Relaxed structures from a DFT study of an adlayer of acac on Si-terminated NiSi2(111)

They can include metastable forms and reference structures, such as a clean host or a free molecule. Learned potentials proposed many of the starting structures, and made any amorphous part.

A slab (C20H28Ni36O8Si72), relaxed in rev-vdW-DF2 with the first 54 atoms held:
164
Lattice="11.5344 0 0 -5.7672 9.9891 0 0 0 32.5" pbc="T T F"
Si 0 2.22 6
Si 3.845 2.22 6
Si 7.69 2.22 6
Si -1.922 5.55 6
Si 1.922 5.55 6
Si 5.767 5.55 6
Si -3.845 8.879 6
Si 0 8.879 6
Si 3.845 8.879 6
Ni 1.922 1.11 6.785
Ni 5.767 1.11 6.785
Ni 9.612 1.11 6.785
Ni 0 4.44 6.785
Ni 3.845 4.44 6.785
Ni 7.69 4.44 6.785
Ni -1.922 7.769 6.785
Ni 1.922 7.769 6.785
Ni 5.767 7.769 6.785
Si 0 0 7.57
Si 3.845 0 7.57
Si 7.69 0 7.57
Si -1.922 3.33 7.57
Si 1.922 3.33 7.57
Si 5.767 3.33 7.57
Si -3.845 6.659 7.57
Si 0 6.659 7.57
Si 3.845 6.659 7.57
Si 1.922 1.11 9.139
Si 5.767 1.11 9.139
Si 9.612 1.11 9.139
Si 0 4.44 9.139
Si 3.845 4.44 9.139
Si 7.69 4.44 9.139
Si -1.922 7.769 9.139
Si 1.922 7.769 9.139
Si 5.767 7.769 9.139
Ni 0 0 9.924
Ni 3.845 0 9.924
Ni 7.69 0 9.924
Ni -1.922 3.33 9.924
Ni 1.922 3.33 9.924
Ni 5.767 3.33 9.924
Ni -3.845 6.659 9.924
Ni 0 6.659 9.924
Ni 3.845 6.659 9.924
Si 0 2.22 10.709
Si 3.845 2.22 10.709
Si 7.69 2.22 10.709
Si -1.922 5.55 10.709
Si 1.922 5.55 10.709
Si 5.767 5.55 10.709
Si -3.845 8.879 10.709
Si 0 8.879 10.709
Si 3.845 8.879 10.709
Si -1.878 3.315 12.291
Si 1.959 3.324 12.284
Si 5.799 3.316 12.291
Si -3.817 6.645 12.293
Si 0.031 6.638 12.288
Si 3.869 6.631 12.287
Si -5.733 9.972 12.29
Si -1.898 9.975 12.293
Si 1.95 9.961 12.293
Ni 0.056 2.211 13.032
Ni 3.873 2.212 13.03
Ni 7.731 2.2 13.034
Ni -1.887 5.532 13.03
Ni 3.877 8.845 13.037
Ni -3.812 8.865 13.045
Ni 0.02 8.852 13.036
Ni 1.948 5.532 13.079
Ni 5.794 5.53 13.059
Si 5.795 1.093 13.816
Si 9.667 1.088 13.814
Si 1.967 1.092 13.898
Si 0.021 4.42 13.906
Si 3.87 4.416 13.895
Si 7.732 4.426 13.857
Si -1.899 7.739 13.888
Si 1.95 7.751 13.878
Si 5.805 7.752 13.868
Si 7.776 2.188 15.447
Si 3.904 8.837 15.449
Si 0.082 2.193 15.465
Si 3.895 2.199 15.462
Si -1.878 5.512 15.464
Si 1.966 5.522 15.516
Si 5.799 5.522 15.482
Si 0.024 8.829 15.458
Si -3.791 8.854 15.48
Ni 5.831 1.079 16.07
Ni 9.707 1.081 16.068
Ni 7.753 4.401 16.125
Ni 2.006 1.074 16.192
Ni 0.013 4.402 16.196
Ni 3.886 4.399 16.201
Ni -1.886 7.714 16.176
Ni 1.965 7.766 16.178
Ni 5.81 7.752 16.158
Si 7.75 0.02 16.866
Si 5.895 3.264 16.941
Si 1.886 3.279 17.026
Si 0.089 6.626 17.029
Si 3.891 6.641 16.968
Si 7.656 6.59 16.997
Si -1.762 9.93 16.984
Si -5.755 9.977 17.008
Si 9.618 3.238 17.075
H -1.93 5.872 18.277
H -3.679 9.142 18.275
H 3.9 2.462 18.382
O 7.931 0.724 18.456
O 6.207 3.264 18.734
O 11.373 0.001 18.825
O 9.448 3.193 18.828
O 1.677 3.418 18.839
O 7.321 6.514 18.801
O 0.313 6.662 18.84
O -1.396 9.848 18.791
C 3.948 3.146 19.235
C -3.66 9.668 19.232
C -1.951 6.354 19.256
C 5.256 3.481 19.605
C 2.724 3.676 19.607
C 0.856 0.087 19.666
C 8.339 0.445 19.654
C -3.249 6.623 19.693
C -0.689 6.711 19.704
H 1.687 8.48 19.703
H 3.45 8.509 19.672
C -2.367 9.962 19.673
C 9.343 2.725 20.044
C 2.56 9.013 20.101
H 2.39 5.67 20.207
C 8.854 1.479 20.447
C 2.464 4.674 20.684
H -0.676 4.038 20.782
H 5.615 5.209 20.802
H 0.428 1.795 20.868
C 5.708 4.112 20.88
C 3.818 0.454 21.031
H 4.904 0.621 21.034
C 0.546 0.704 20.989
H 6.77 3.872 21.025
H 6.856 7.502 21.006
C -1.659 3.654 21.1
C -3.695 7.016 21.068
C -0.323 7.196 21.07
H -0.265 8.296 21.087
H -2.314 4.532 21.198
H 1.489 4.468 21.151
H 2.606 8.929 21.197
H 3.327 1.407 21.279
H 0.675 6.821 21.336
H 11.121 0.316 21.357
H 8.996 1.245 21.503
H 3.242 4.701 21.454
H -2.989 7.702 21.551
H 1.325 0.507 21.731
H 5.129 3.768 21.748
H 7.746 6.129 21.719
H -1.042 6.867 21.831
H -2.211 9.719 21.821
H -1.577 3.159 22.077

A slab (C20H28Ni36O8Si72), relaxed in rev-vdW-DF2 with the first 54 atoms held:
164
Lattice="11.5344 0 0 -5.7672 9.9891 0 0 0 32.5" pbc="T T F"
Si 0 2.22 6
Si 3.845 2.22 6
Si 7.69 2.22 6
Si -1.922 5.55 6
Si 1.922 5.55 6
Si 5.767 5.55 6
Si -3.845 8.879 6
Si 0 8.879 6
Si 3.845 8.879 6
Ni 1.922 1.11 6.785
Ni 5.767 1.11 6.785
Ni 9.612 1.11 6.785
Ni 0 4.44 6.785
Ni 3.845 4.44 6.785
Ni 7.69 4.44 6.785
Ni -1.922 7.769 6.785
Ni 1.922 7.769 6.785
Ni 5.767 7.769 6.785
Si 0 0 7.57
Si 3.845 0 7.57
Si 7.69 0 7.57
Si -1.922 3.33 7.57
Si 1.922 3.33 7.57
Si 5.767 3.33 7.57
Si -3.845 6.659 7.57
Si 0 6.659 7.57
Si 3.845 6.659 7.57
Si 1.922 1.11 9.139
Si 5.767 1.11 9.139
Si 9.612 1.11 9.139
Si 0 4.44 9.139
Si 3.845 4.44 9.139
Si 7.69 4.44 9.139
Si -1.922 7.769 9.139
Si 1.922 7.769 9.139
Si 5.767 7.769 9.139
Ni 0 0 9.924
Ni 3.845 0 9.924
Ni 7.69 0 9.924
Ni -1.922 3.33 9.924
Ni 1.922 3.33 9.924
Ni 5.767 3.33 9.924
Ni -3.845 6.659 9.924
Ni 0 6.659 9.924
Ni 3.845 6.659 9.924
Si 0 2.22 10.709
Si 3.845 2.22 10.709
Si 7.69 2.22 10.709
Si -1.922 5.55 10.709
Si 1.922 5.55 10.709
Si 5.767 5.55 10.709
Si -3.845 8.879 10.709
Si 0 8.879 10.709
Si 3.845 8.879 10.709
Si -1.882 3.319 12.289
Si 1.956 3.322 12.278
Si 5.796 3.305 12.29
Si -3.813 6.642 12.295
Si 0.033 6.64 12.276
Si 3.869 6.627 12.28
Si -5.736 9.973 12.292
Si -1.896 9.972 12.291
Si 1.949 9.961 12.287
Ni 0.051 2.214 13.038
Ni 3.868 2.205 13.045
Ni 7.73 2.195 13.032
Ni -1.878 5.538 13.043
Ni 5.794 5.521 13.043
Ni 3.871 8.839 13.033
Ni -3.812 8.864 13.049
Ni 0.026 8.851 13.05
Ni 1.946 5.534 13.082
Si 5.796 1.091 13.842
Si 9.658 1.083 13.813
Si 7.728 4.42 13.835
Si 5.803 7.742 13.834
Si 1.959 1.085 13.887
Si 0.024 4.417 13.901
Si 3.875 4.414 13.871
Si -1.896 7.75 13.885
Si 1.946 7.755 13.885
Si 3.893 8.821 15.436
Si 0.068 2.192 15.455
Si 3.884 2.192 15.48
Si 7.753 2.187 15.466
Si -1.869 5.531 15.469
Si 1.957 5.524 15.484
Si 5.812 5.495 15.475
Si -3.796 8.838 15.486
Si 0.044 8.849 15.467
Ni 5.822 1.096 16.098
Ni 9.684 1.058 16.061
Ni 7.753 4.407 16.089
Ni 5.82 7.712 16.104
Ni 1.974 1.051 16.19
Ni 0.026 4.397 16.224
Ni 3.879 4.404 16.166
Ni -1.88 7.742 16.184
Ni 1.965 7.771 16.206
Si 1.961 3.257 16.936
Si 0.038 6.638 16.928
Si 3.908 6.644 16.915
Si 7.737 0.051 16.962
Si 5.857 3.307 16.993
Si 9.592 3.257 16.967
Si 7.711 6.587 17.002
Si 5.71 9.907 16.965
Si -1.754 9.968 17.019
H -3.78 9.555 18.053
O 7.744 0.455 18.645
O 9.184 2.862 18.628
O 6.034 3.304 18.694
O 7.333 6.439 18.688
O 5.477 9.56 18.752
O -1.552 9.877 18.825
H 3.851 4.586 19.05
H -1.73 6.993 19.107
C -3.793 9.491 19.141
H 0.276 2.731 19.514
C -5.085 9.426 19.626
C 9.733 2.372 19.706
C 5.205 3.148 19.744
C -2.53 9.668 19.685
C 8.334 0.286 19.798
C 4.044 3.856 19.839
C -3.551 6.238 19.839
H 2.754 8.175 19.884
H 1.708 5.242 20.028
C -2.226 6.552 19.978
H -0.634 4.118 20.113
C -0.554 3.024 20.192
C 9.205 1.239 20.341
H 5.764 1.211 20.395
H 1.206 8.752 20.47
C 2.283 8.983 20.479
H 6.024 5.872 20.59
C 5.775 2.241 20.78
H 6.832 2.501 20.939
C 3.081 3.817 20.93
C 7.063 5.707 20.9
H 7.203 4.622 21.013
C 2.172 5.025 21.004
C 6.048 9.205 21.047
C -1.374 6.469 21.147
O -0.267 7.036 21.136
H 5.019 8.833 21.093
C -2.185 9.738 21.126
H -0.282 2.728 21.213
H 9.637 0.99 21.309
H 2.763 5.919 21.266
H -1.149 9.417 21.285
H 3.462 0.795 21.468
H -4.816 8.483 21.529
H 2.661 8.949 21.509
H 0.35 0.158 21.617
H 5.211 2.291 21.717
H -2.851 9.105 21.724
O 2.973 2.899 21.759
H 1.398 4.886 21.765
H 7.235 6.166 21.881
H -2.302 4.766 22.183
C -1.769 5.702 22.399
H -0.857 5.491 22.972
H -2.426 6.32 23.033

A slab (C20H28Ni36O8Si72), relaxed in rev-vdW-DF2 with the first 54 atoms held:
164
Lattice="11.5344 0 0 -5.7672 9.9891 0 0 0 32.5" pbc="T T F"
Si 0 2.22 6
Si 3.845 2.22 6
Si 7.69 2.22 6
Si -1.922 5.55 6
Si 1.922 5.55 6
Si 5.767 5.55 6
Si -3.845 8.879 6
Si 0 8.879 6
Si 3.845 8.879 6
Ni 1.922 1.11 6.785
Ni 5.767 1.11 6.785
Ni 9.612 1.11 6.785
Ni 0 4.44 6.785
Ni 3.845 4.44 6.785
Ni 7.69 4.44 6.785
Ni -1.922 7.769 6.785
Ni 1.922 7.769 6.785
Ni 5.767 7.769 6.785
Si 0 0 7.57
Si 3.845 0 7.57
Si 7.69 0 7.57
Si -1.922 3.33 7.57
Si 1.922 3.33 7.57
Si 5.767 3.33 7.57
Si -3.845 6.659 7.57
Si 0 6.659 7.57
Si 3.845 6.659 7.57
Si 1.922 1.11 9.139
Si 5.767 1.11 9.139
Si 9.612 1.11 9.139
Si 0 4.44 9.139
Si 3.845 4.44 9.139
Si 7.69 4.44 9.139
Si -1.922 7.769 9.139
Si 1.922 7.769 9.139
Si 5.767 7.769 9.139
Ni 0 0 9.924
Ni 3.845 0 9.924
Ni 7.69 0 9.924
Ni -1.922 3.33 9.924
Ni 1.922 3.33 9.924
Ni 5.767 3.33 9.924
Ni -3.845 6.659 9.924
Ni 0 6.659 9.924
Ni 3.845 6.659 9.924
Si 0 2.22 10.709
Si 3.845 2.22 10.709
Si 7.69 2.22 10.709
Si -1.922 5.55 10.709
Si 1.922 5.55 10.709
Si 5.767 5.55 10.709
Si -3.845 8.879 10.709
Si 0 8.879 10.709
Si 3.845 8.879 10.709
Si -1.88 3.315 12.291
Si 1.958 3.324 12.284
Si 5.797 3.317 12.29
Si -3.819 6.644 12.293
Si 0.029 6.638 12.289
Si 3.868 6.631 12.287
Si -5.734 9.972 12.29
Si -1.899 9.975 12.293
Si 1.948 9.962 12.293
Ni 0.054 2.21 13.032
Ni 3.872 2.212 13.03
Ni 7.728 2.2 13.034
Ni -1.89 5.532 13.031
Ni 3.875 8.845 13.037
Ni -3.813 8.865 13.045
Ni 0.018 8.852 13.036
Ni 1.946 5.532 13.079
Ni 5.793 5.53 13.059
Si 5.792 1.093 13.817
Si 9.664 1.088 13.812
Si 1.965 1.091 13.897
Si 0.019 4.42 13.905
Si 3.869 4.417 13.895
Si 7.73 4.426 13.859
Si -1.901 7.739 13.889
Si 1.948 7.751 13.877
Si 5.803 7.752 13.868
Si 7.771 2.189 15.446
Si 3.901 8.837 15.449
Si 0.078 2.193 15.464
Si 3.892 2.198 15.462
Si -1.882 5.512 15.465
Si 1.963 5.522 15.515
Si 5.795 5.522 15.484
Si 0.02 8.829 15.458
Si -3.794 8.853 15.481
Ni 5.827 1.079 16.072
Ni 9.702 1.082 16.064
Ni 7.749 4.402 16.129
Ni 2.003 1.073 16.189
Ni 0.009 4.401 16.194
Ni 3.883 4.399 16.201
Ni -1.889 7.714 16.177
Ni 1.962 7.765 16.177
Ni 5.806 7.753 16.158
Si 7.747 0.019 16.863
Si 5.891 3.264 16.943
Si 1.883 3.279 17.021
Si 0.087 6.624 17.028
Si 3.887 6.641 16.969
Si 7.652 6.591 17.001
Si -1.767 9.929 16.986
Si -5.76 9.979 17.005
Si 9.614 3.238 17.078
H -1.931 5.877 18.277
H -3.69 9.149 18.279
H 3.892 2.459 18.38
O 7.934 0.726 18.45
O 6.197 3.268 18.738
O 11.365 0.017 18.819
O 9.453 3.19 18.834
O 1.666 3.414 18.833
O 7.323 6.523 18.804
O 0.317 6.652 18.838
O -1.404 9.844 18.794
C 3.936 3.143 19.233
C -3.67 9.681 19.233
C -1.949 6.358 19.257
C 5.24 3.487 19.604
C 2.709 3.667 19.606
C 0.847 0.11 19.661
C 8.33 0.446 19.652
C -3.244 6.633 19.695
C -0.683 6.703 19.705
H 1.673 8.483 19.698
H 3.437 8.509 19.672
C -2.375 9.964 19.676
C 9.322 2.729 20.049
C 2.547 9.015 20.099
H 2.431 5.661 20.237
C 8.833 1.482 20.449
C 2.444 4.652 20.693
H 0.401 1.837 20.827
H -0.726 4.061 20.814
H 5.572 5.232 20.783
C 5.683 4.137 20.873
C 3.813 0.448 21.035
H 4.902 0.592 21.044
C 0.536 0.751 20.972
H 6.748 3.916 21.02
H 6.902 7.589 20.999
C -1.71 3.666 21.113
H 1.442 4.476 21.112
C -3.688 7.032 21.068
C -0.313 7.177 21.074
H -0.307 8.279 21.114
H -2.377 4.537 21.195
H 2.59 8.93 21.194
H 3.343 1.413 21.278
H 0.706 6.845 21.314
H 11.12 0.357 21.356
H 8.96 1.251 21.508
H 3.188 4.632 21.496
H -2.942 7.652 21.58
H 1.324 0.583 21.714
H 5.11 3.794 21.744
H 7.673 6.141 21.697
H -1.001 6.8 21.84
H -2.238 9.722 21.824
H -1.642 3.174 22.092

A slab (C20H28Ni36O8Si72), relaxed in rev-vdW-DF2 with the first 54 atoms held:
164
Lattice="11.5344 0 0 -5.7672 9.9891 0 0 0 32.5" pbc="T T F"
Si 0 2.22 6
Si 3.845 2.22 6
Si 7.69 2.22 6
Si -1.922 5.55 6
Si 1.922 5.55 6
Si 5.767 5.55 6
Si -3.845 8.879 6
Si 0 8.879 6
Si 3.845 8.879 6
Ni 1.922 1.11 6.785
Ni 5.767 1.11 6.785
Ni 9.612 1.11 6.785
Ni 0 4.44 6.785
Ni 3.845 4.44 6.785
Ni 7.69 4.44 6.785
Ni -1.922 7.769 6.785
Ni 1.922 7.769 6.785
Ni 5.767 7.769 6.785
Si 0 0 7.57
Si 3.845 0 7.57
Si 7.69 0 7.57
Si -1.922 3.33 7.57
Si 1.922 3.33 7.57
Si 5.767 3.33 7.57
Si -3.845 6.659 7.57
Si 0 6.659 7.57
Si 3.845 6.659 7.57
Si 1.922 1.11 9.139
Si 5.767 1.11 9.139
Si 9.612 1.11 9.139
Si 0 4.44 9.139
Si 3.845 4.44 9.139
Si 7.69 4.44 9.139
Si -1.922 7.769 9.139
Si 1.922 7.769 9.139
Si 5.767 7.769 9.139
Ni 0 0 9.924
Ni 3.845 0 9.924
Ni 7.69 0 9.924
Ni -1.922 3.33 9.924
Ni 1.922 3.33 9.924
Ni 5.767 3.33 9.924
Ni -3.845 6.659 9.924
Ni 0 6.659 9.924
Ni 3.845 6.659 9.924
Si 0 2.22 10.709
Si 3.845 2.22 10.709
Si 7.69 2.22 10.709
Si -1.922 5.55 10.709
Si 1.922 5.55 10.709
Si 5.767 5.55 10.709
Si -3.845 8.879 10.709
Si 0 8.879 10.709
Si 3.845 8.879 10.709
Si -1.885 3.312 12.281
Si 1.955 3.305 12.284
Si 5.797 3.315 12.28
Si -3.815 6.643 12.286
Si 0.029 6.639 12.289
Si 3.873 6.64 12.285
Si -5.734 9.973 12.286
Si -1.891 9.97 12.289
Si 1.948 9.971 12.291
Ni 3.881 2.197 13.044
Ni 7.724 2.207 13.04
Ni -1.89 5.529 13.046
Ni 1.954 5.52 13.037
Ni -3.81 8.862 13.034
Ni 3.879 8.862 13.046
Ni 0.036 2.201 13.055
Ni 5.797 5.533 13.056
Ni 0.025 8.857 13.051
Si 1.954 7.74 13.831
Si 1.962 1.084 13.886
Si 5.805 1.086 13.857
Si 9.648 1.091 13.856
Si 0.039 4.419 13.876
Si 3.871 4.412 13.861
Si 7.725 4.424 13.856
Si -1.897 7.746 13.888
Si 5.804 7.757 13.864
Si 7.751 2.205 15.437
Si 0.065 2.192 15.487
Si 3.9 2.178 15.468
Si -1.863 5.512 15.454
Si 1.989 5.501 15.462
Si 5.8 5.528 15.459
Si -3.794 8.85 15.465
Si 0.048 8.834 15.503
Si 3.886 8.848 15.47
Ni 5.842 1.073 16.139
Ni 9.655 1.089 16.133
Ni 7.744 4.418 16.145
Ni 1.976 7.721 16.095
Ni 5.807 7.753 16.15
Ni 1.988 1.062 16.164
Ni 0.066 4.414 16.162
Ni 3.894 4.395 16.158
Ni -1.886 7.722 16.171
Si -1.855 3.296 16.92
Si 5.828 3.293 16.867
Si 3.88 6.635 16.939
Si 1.985 3.265 17.021
Si 0.099 6.632 16.988
Si 7.669 6.61 16.98
Si -1.81 9.94 16.993
Si 1.992 9.935 16.97
Si 5.768 9.965 16.987
H -1.895 5.719 18.267
H -3.767 9.136 18.327
O 2.079 9.599 18.639
O 1.85 3.224 18.743
O 11.301 0.055 18.778
O 7.344 6.448 18.772
O 0.265 6.784 18.773
O -1.513 9.981 18.799
H 8.054 2.268 19.032
H 4.349 3.376 19.185
C -1.938 6.227 19.233
C -3.763 9.705 19.26
H 6.411 1.711 19.356
C 0.744 0.174 19.645
C -0.737 6.793 19.631
C 3.283 0.091 19.677
C -3.253 6.455 19.68
C 7.937 0.295 19.795
C 7.439 1.694 19.753
C 2.404 3.893 19.772
C 3.76 3.928 19.922
H 0.377 4.276 20.308
H 3.141 8.614 20.57
H -0.375 1.614 20.73
H 7.455 2.217 20.709
C 1.38 4.46 20.712
H 1.525 5.541 20.829
H 0.377 8.202 20.78
C 2.737 9.596 20.834
C 0.371 0.83 20.927
C -0.446 7.489 20.921
C 3.69 0.641 21.004
H 3.498 1.729 21.026
C 4.569 4.542 20.964
H 4.772 0.508 21.133
O 5.767 4.222 21.054
C -3.72 6.647 21.075
H 7.177 7.541 21.153
H 7.169 5.777 21.312
H -1.328 8.011 21.307
H 1.235 1.257 21.446
H 3.475 6.376 21.385
H 11.431 0.088 21.595
H 1.452 4.005 21.713
H -0.141 6.758 21.687
H 3.148 0.171 21.834
H -2.9 6.686 21.798
C 4.007 5.574 21.919
C 3.002 9.977 22.209
H 8.657 2.127 22.526
H 4.826 6.015 22.499
H 7.08 1.328 22.621
H 3.292 5.119 22.62
C 8.146 1.21 22.861
O 3.771 9.275 22.886
H 8.278 1.12 23.946

A slab (C25H35Ni36O10Si72), relaxed in rev-vdW-DF2 with the first 54 atoms held:
178
Lattice="11.5344 0 0 -5.7672 9.9891 0 0 0 32.5" pbc="T T F"
Si 0 2.22 6
Si 3.845 2.22 6
Si 7.69 2.22 6
Si -1.922 5.55 6
Si 1.922 5.55 6
Si 5.767 5.55 6
Si -3.845 8.879 6
Si 0 8.879 6
Si 3.845 8.879 6
Ni 1.922 1.11 6.785
Ni 5.767 1.11 6.785
Ni 9.612 1.11 6.785
Ni 0 4.44 6.785
Ni 3.845 4.44 6.785
Ni 7.69 4.44 6.785
Ni -1.922 7.769 6.785
Ni 1.922 7.769 6.785
Ni 5.767 7.769 6.785
Si 0 0 7.57
Si 3.845 0 7.57
Si 7.69 0 7.57
Si -1.922 3.33 7.57
Si 1.922 3.33 7.57
Si 5.767 3.33 7.57
Si -3.845 6.659 7.57
Si 0 6.659 7.57
Si 3.845 6.659 7.57
Si 1.922 1.11 9.139
Si 5.767 1.11 9.139
Si 9.612 1.11 9.139
Si 0 4.44 9.139
Si 3.845 4.44 9.139
Si 7.69 4.44 9.139
Si -1.922 7.769 9.139
Si 1.922 7.769 9.139
Si 5.767 7.769 9.139
Ni 0 0 9.924
Ni 3.845 0 9.924
Ni 7.69 0 9.924
Ni -1.922 3.33 9.924
Ni 1.922 3.33 9.924
Ni 5.767 3.33 9.924
Ni -3.845 6.659 9.924
Ni 0 6.659 9.924
Ni 3.845 6.659 9.924
Si 0 2.22 10.709
Si 3.845 2.22 10.709
Si 7.69 2.22 10.709
Si -1.922 5.55 10.709
Si 1.922 5.55 10.709
Si 5.767 5.55 10.709
Si -3.845 8.879 10.709
Si 0 8.879 10.709
Si 3.845 8.879 10.709
Si -1.877 3.309 12.293
Si 1.95 3.32 12.289
Si 5.796 3.309 12.296
Si -3.81 6.638 12.299
Si 0.043 6.642 12.293
Si 3.87 6.644 12.29
Si -5.738 9.98 12.294
Si -1.891 9.969 12.299
Si 1.959 9.963 12.294
Ni 3.867 2.204 13.036
Ni 7.734 2.189 13.024
Ni -1.866 5.526 13.028
Ni 1.957 5.533 13.044
Ni 5.788 5.531 13.034
Ni -3.821 8.862 13.028
Ni 0.042 8.855 13.048
Ni 3.88 8.861 13.041
Ni 0.041 2.21 13.063
Si 5.8 1.099 13.836
Si 7.732 4.423 13.797
Si -1.892 7.751 13.834
Si 1.955 1.086 13.883
Si 9.66 1.087 13.885
Si 0.052 4.43 13.927
Si 3.867 4.419 13.896
Si 1.969 7.746 13.901
Si 5.796 7.749 13.874
Si 7.767 2.184 15.445
Si 0.066 2.218 15.508
Si 3.885 2.192 15.456
Si -1.845 5.538 15.469
Si 1.995 5.541 15.502
Si 5.799 5.504 15.453
Si -3.811 8.839 15.46
Si 0.058 8.844 15.493
Si 3.905 8.868 15.479
Ni 7.757 4.408 16.045
Ni 5.826 1.098 16.1
Ni -1.895 7.746 16.097
Ni 1.974 1.06 16.162
Ni 9.691 1.106 16.171
Ni 3.906 4.381 16.195
Ni 0.074 4.455 16.235
Ni 5.805 7.716 16.155
Ni 2.004 7.764 16.187
Si 3.947 0.026 16.971
Si 7.717 0.069 16.988
Si 5.945 3.299 16.955
Si -1.922 3.409 16.999
Si 7.668 6.527 16.951
Si 0.042 6.742 17.027
Si 1.945 3.243 17.064
Si 3.95 6.56 17.066
Si -5.661 9.884 17.05
H -2.796 8.175 18.114
H -0.616 1.875 18.194
H 4.058 2.685 18.17
H 3.492 8.66 18.207
O 6.304 3.291 18.734
O 7.454 6.307 18.741
O -0.134 7.301 18.708
O 4.025 0.163 18.781
O 7.608 0.346 18.77
O -2.057 3.673 18.791
O 1.825 2.939 18.894
O 4.133 6.436 18.9
O -5.535 9.765 18.883
H 0.148 4.738 18.992
C 4.088 2.936 19.228
C -2.97 8.259 19.195
C -0.803 1.798 19.266
H 1.72 5.423 19.343
C 3.21 8.53 19.253
C -1.576 2.856 19.71
C 5.369 3.224 19.653
C 0.694 5.328 19.742
C -3.668 7.163 19.653
C -2.363 9.401 19.666
C 2.343 9.527 19.682
C -0.302 0.603 19.757
C 2.811 3.009 19.757
C 0.1 6.668 19.847
C 3.644 7.309 19.759
H 0.708 4.836 20.713
C -0.191 7.29 21.044
H -0.585 8.299 20.975
H 6.587 0.032 21.082
C 9.653 3.235 21.12
C 5.824 3.455 21.054
H 6.57 4.258 21.071
H 6.489 6.492 21.132
C 7.543 6.799 21.063
C 1.903 9.838 21.073
C -2.385 9.935 21.06
C 11.258 0.143 21.184
H 2.492 0.577 21.185
H 4.266 0.573 21.241
C 2.444 3.154 21.203
H 8.571 3.373 21.249
C 3.573 6.844 21.181
H 5.814 9.086 21.226
H 4.173 5.932 21.291
H 8.158 0.785 21.4
H 6.31 2.54 21.434
H 1.408 2.825 21.361
H -1.393 4.196 21.357
H -3.366 5.944 21.373
H 2.487 4.205 21.528
H 2.536 6.61 21.475
H 10.27 0.233 21.657
H 4.995 3.704 21.727
H 0.419 0.753 21.784
H 10.02 2.492 21.838
H -3.809 7.627 21.757
H 2.143 9.042 21.785
H -2.432 9.135 21.808
H 3.116 2.579 21.851
H 3.947 7.608 21.878
C -0.007 6.757 22.373
O 0.456 5.636 22.667
H -0.349 8.735 23.279
C -0.454 7.666 23.515
H -1.518 7.475 23.735
H 0.119 7.422 24.419
